Relaxed structures: P42/mmc PtS(101) on Pm-3m CsAu(110)

3 cells of PtS(101) on 3 of CsAu(110), with [10-1] along [1-11]; the film is strained by +3.6% and −1.1% in the plane and −2.1% along its normal. The learned potential PET-MAD placed the film on the substrate, for up to three pairs of terminations. DFT then relaxed up to 6 Å on each side of the interface, with the rest of the substrate held and the rest of the film rigid, and the same atoms of each slab alone.

The interface (24 Au, 24 Cs, 48 Pt and 48 S atoms), relaxed in r2SCAN+rVV10:
144
Lattice="4.2097 5.9535 0 -8.4195 5.9535 0 0 0 60.48" pbc="T T F"
Cs -4.208 2.978 7.572
Cs 0.002 2.978 7.572
Cs -4.208 8.931 7.572
Au -6.318 5.955 7.753
Au -2.108 5.955 7.753
Au 2.102 5.955 7.753
Au -2.109 2.979 10.53
Au 2.101 2.979 10.53
Au -2.109 8.932 10.53
Cs -0.001 0.001 10.626
Cs -4.211 5.955 10.626
Cs -0.001 5.955 10.626
Cs -4.21 2.977 13.547
Cs 0 2.977 13.547
Au -6.315 5.954 13.547
Au -2.105 5.954 13.547
Au 2.105 5.954 13.547
Cs -4.21 8.93 13.547
Cs 0 0 16.524
Au -2.105 2.977 16.524
Au 2.105 2.977 16.524
Cs -4.21 5.954 16.524
Cs 0 5.954 16.524
Au -2.105 8.93 16.524
Cs -4.21 2.977 19.501
Cs 0 2.977 19.501
Au -6.315 5.954 19.501
Au -2.105 5.954 19.501
Au 2.105 5.954 19.501
Cs -4.21 8.93 19.501
Cs 0 0 22.477
Au -2.105 2.977 22.477
Au 2.105 2.977 22.477
Cs -4.21 5.954 22.477
Cs 0 5.954 22.477
Au -2.105 8.93 22.477
Au 2.142 5.922 25.326
Cs -4.216 3.079 25.357
Cs -4.202 8.812 25.382
Au -6.394 5.926 25.539
Au -2.082 5.949 25.455
Cs -0.005 2.952 25.672
Cs 0.175 6.404 28.207
Au -2.053 8.974 28.194
Cs -4.519 11.287 28.408
Cs -4.251 5.967 28.723
Au 1.172 2.228 29.446
Au -1.458 3.553 29.512
S 1.41 5.09 31.037
S -1.392 7.034 31.021
S -4.244 9.078 30.991
Pt -2.437 5.095 31.621
Pt -5.704 7.443 31.598
Pt 0.122 3.301 31.689
Pt -2.035 9.165 31.736
Pt 3.587 5.201 31.811
Pt 0.782 7.187 31.78
S -1.186 1.434 32.344
S -3.962 3.412 32.281
S -6.801 5.438 32.272
S -5.207 7.599 33.84
S 0.383 3.638 33.915
S -2.438 5.637 33.851
Pt -3.713 3.814 34.548
Pt 2.614 3.798 34.533
Pt -6.495 5.791 34.544
Pt -0.208 5.793 34.533
Pt -2.992 7.794 34.492
Pt -0.906 1.819 34.586
S -0.788 7.939 35.242
S -3.587 9.922 35.239
S 2.008 5.936 35.253
S -0.658 2.156 36.841
S -3.464 4.141 36.841
S -6.271 6.125 36.841
Pt 1.56 2.313 37.529
Pt -1.247 4.298 37.529
Pt -4.053 6.282 37.529
Pt 2.258 6.286 37.528
Pt -0.549 8.27 37.528
Pt -3.355 10.255 37.528
S 0.97 4.457 38.216
S -1.837 6.441 38.216
S -4.643 8.425 38.216
S 2.525 6.658 39.799
S -0.281 8.642 39.799
S -3.088 10.627 39.799
Pt 0.533 0.862 40.487
Pt -2.273 2.846 40.487
Pt -5.08 4.83 40.487
Pt 1.231 4.834 40.486
Pt -1.575 6.818 40.486
Pt -4.382 8.803 40.486
S -0.057 3.005 41.174
S -2.863 4.989 41.174
S -5.67 6.974 41.174
S 1.499 5.206 42.757
S -1.308 7.19 42.757
S -4.114 9.175 42.757
Pt 0.205 3.382 43.444
Pt -2.602 5.366 43.444
Pt 3.716 5.363 43.445
Pt 0.91 7.348 43.445
Pt -5.408 7.351 43.444
Pt -1.897 9.332 43.445
S -1.083 1.553 44.132
S -3.89 3.537 44.132
S -6.696 5.522 44.132
S 0.472 3.754 45.715
S -2.335 5.738 45.715
S -5.141 7.723 45.715
Pt -0.822 1.93 46.402
Pt -3.629 3.914 46.402
Pt 2.69 3.911 46.403
Pt -6.435 5.899 46.402
Pt -0.117 5.896 46.403
Pt -2.923 7.88 46.403
S 2.1 6.054 47.09
S -0.707 8.039 47.09
S -3.513 10.023 47.09
S -0.576 2.276 48.674
S -3.382 4.26 48.674
S -6.189 6.245 48.674
Pt 1.645 2.438 49.346
Pt -1.162 4.423 49.346
Pt -3.968 6.407 49.346
Pt 2.347 6.41 49.364
Pt -0.46 8.395 49.364
Pt -3.266 10.379 49.364
S 1.056 4.582 49.984
S -1.751 6.567 49.984
S -4.557 8.551 49.984
S 2.599 6.763 51.651
S -0.208 8.748 51.651
S -3.014 10.732 51.651
Pt 0.637 1.013 52.214
Pt -2.17 2.997 52.214
Pt 1.269 4.878 52.201
Pt -4.976 4.982 52.214
Pt -1.538 6.863 52.201
Pt -4.344 8.847 52.201
S 0.028 3.128 52.92
S -2.778 5.112 52.92
S -5.585 7.097 52.92

The strained slab of P42/mmc PtS(101) alone (48 Pt and 48 S atoms), relaxed in r2SCAN+rVV10:
96
Lattice="4.2097 5.9535 0 -8.4195 5.9535 0 0 0 35.84" pbc="T T F"
S 1.41 5.072 6.973
S -1.396 7.056 6.973
S -4.203 9.04 6.973
Pt 0.182 3.332 7.672
Pt 3.597 5.187 7.714
Pt -2.626 5.317 7.672
Pt 0.791 7.172 7.714
Pt -5.432 7.301 7.672
Pt -2.016 9.156 7.714
S -1.157 1.441 8.236
S -3.964 3.425 8.236
S -6.77 5.41 8.236
S 0.407 3.648 9.861
S -2.4 5.633 9.861
S -5.206 7.617 9.861
Pt 2.64 3.829 10.447
Pt -0.167 5.814 10.446
Pt -2.973 7.798 10.447
Pt -0.879 1.829 10.509
Pt -3.685 3.813 10.509
Pt -6.492 5.797 10.509
S 2.044 5.962 11.19
S -0.763 7.947 11.19
S -3.57 9.931 11.19
S -0.641 2.156 12.793
S -3.447 4.14 12.793
S -6.254 6.125 12.793
Pt 1.577 2.313 13.481
Pt -1.229 4.297 13.481
Pt -4.036 6.282 13.481
Pt 2.275 6.285 13.48
Pt -0.531 8.27 13.48
Pt -3.338 10.254 13.48
S 0.987 4.456 14.168
S -1.819 6.441 14.168
S -4.626 8.425 14.168
S 2.543 6.657 15.752
S -0.264 8.642 15.752
S -3.071 10.626 15.752
Pt 0.551 0.861 16.439
Pt -2.256 2.845 16.439
Pt -5.063 4.83 16.439
Pt 1.248 4.833 16.438
Pt -1.558 6.818 16.438
Pt -4.365 8.802 16.438
S -0.04 3.004 17.127
S -2.846 4.989 17.127
S -5.653 6.973 17.127
S 1.516 5.205 18.71
S -1.291 7.19 18.71
S -4.097 9.174 18.71
Pt 0.222 3.381 19.396
Pt -2.585 5.366 19.396
Pt 3.734 5.363 19.397
Pt 0.927 7.347 19.397
Pt -5.391 7.35 19.396
Pt -1.879 9.332 19.397
S -1.066 1.552 20.084
S -3.873 3.537 20.084
S -6.679 5.521 20.084
S 0.489 3.753 21.668
S -2.317 5.738 21.668
S -5.124 7.722 21.668
Pt -0.805 1.929 22.354
Pt -3.611 3.914 22.354
Pt 2.707 3.911 22.355
Pt -6.418 5.898 22.354
Pt -0.1 5.895 22.355
Pt -2.906 7.88 22.355
S 2.117 6.054 23.042
S -0.69 8.038 23.042
S -3.496 10.023 23.042
S -0.559 2.275 24.626
S -3.365 4.26 24.626
S -6.172 6.244 24.626
Pt 1.662 2.438 25.299
Pt -1.144 4.422 25.299
Pt -3.951 6.407 25.299
Pt 2.364 6.41 25.316
Pt -0.442 8.394 25.316
Pt -3.249 10.379 25.316
S 1.073 4.582 25.937
S -1.734 6.566 25.937
S -4.54 8.551 25.937
S 2.616 6.763 27.603
S -0.191 8.747 27.603
S -2.997 10.732 27.603
Pt 0.654 1.012 28.166
Pt -2.153 2.997 28.166
Pt 1.286 4.878 28.153
Pt -4.959 4.981 28.166
Pt -1.52 6.862 28.153
Pt -4.327 8.847 28.153
S 0.045 3.127 28.872
S -2.761 5.112 28.872
S -5.568 7.096 28.872
